Relaxed surfaces of GaRu3 (C2/m)

Miller indices refer to the conventional cell with roughly a = 10.0 Å, b = 2.8 Å, c = 9.6 Å, beta = 124.6°. A slab's termination, or an adsorbate's site, needn't be the most stable one. Unless it was free, the lattice is the bulk crystal's, which may come from another functional.

A (001) slab with CO added as an adsorbate (CGa4ORu12), relaxed in RPBE with the first 10 atoms held:
18
Lattice="1.3979 5.089 0 -5.5918 0 0 0 0 21.9704" pbc="T T F"
Ga -2.796 1.372 6.092
Ga 0 1.372 6.092
Ru -2.796 4.856 7.589
Ru 0 4.856 7.589
Ru -4.194 2.621 7.887
Ru -1.398 2.621 7.887
Ru -2.796 0.988 9.503
Ru 0 0.988 9.503
Ru -2.796 3.704 9.967
Ru 0 3.704 9.967
Ru -4.184 2.065 11.529
Ru -1.415 2.111 11.614
Ru -4.207 4.926 11.861
Ru -1.374 4.936 12.123
Ga 0.063 3.119 13.405
Ga -2.895 3.296 13.383
C -2.678 0.408 13.912
O -2.634 0.719 15.046

A (001) slab with CO added as an adsorbate (CGa4ORu12), relaxed in RPBE with the first 10 atoms held:
18
Lattice="1.3979 5.089 0 -5.5918 0 0 0 0 21.9704" pbc="T T F"
Ga -2.796 1.372 6.092
Ga 0 1.372 6.092
Ru -2.796 4.856 7.589
Ru 0 4.856 7.589
Ru -4.194 2.621 7.887
Ru -1.398 2.621 7.887
Ru -2.796 0.988 9.503
Ru 0 0.988 9.503
Ru -2.796 3.704 9.967
Ru 0 3.704 9.967
Ru -4.246 2.117 11.599
Ru -1.375 2.11 11.576
Ru -1.391 4.928 11.851
Ru -4.201 4.916 11.987
C 0.194 1.455 13.169
Ga -2.756 3.353 13.368
Ga -0.097 3.893 13.819
O 0.124 1.799 14.381
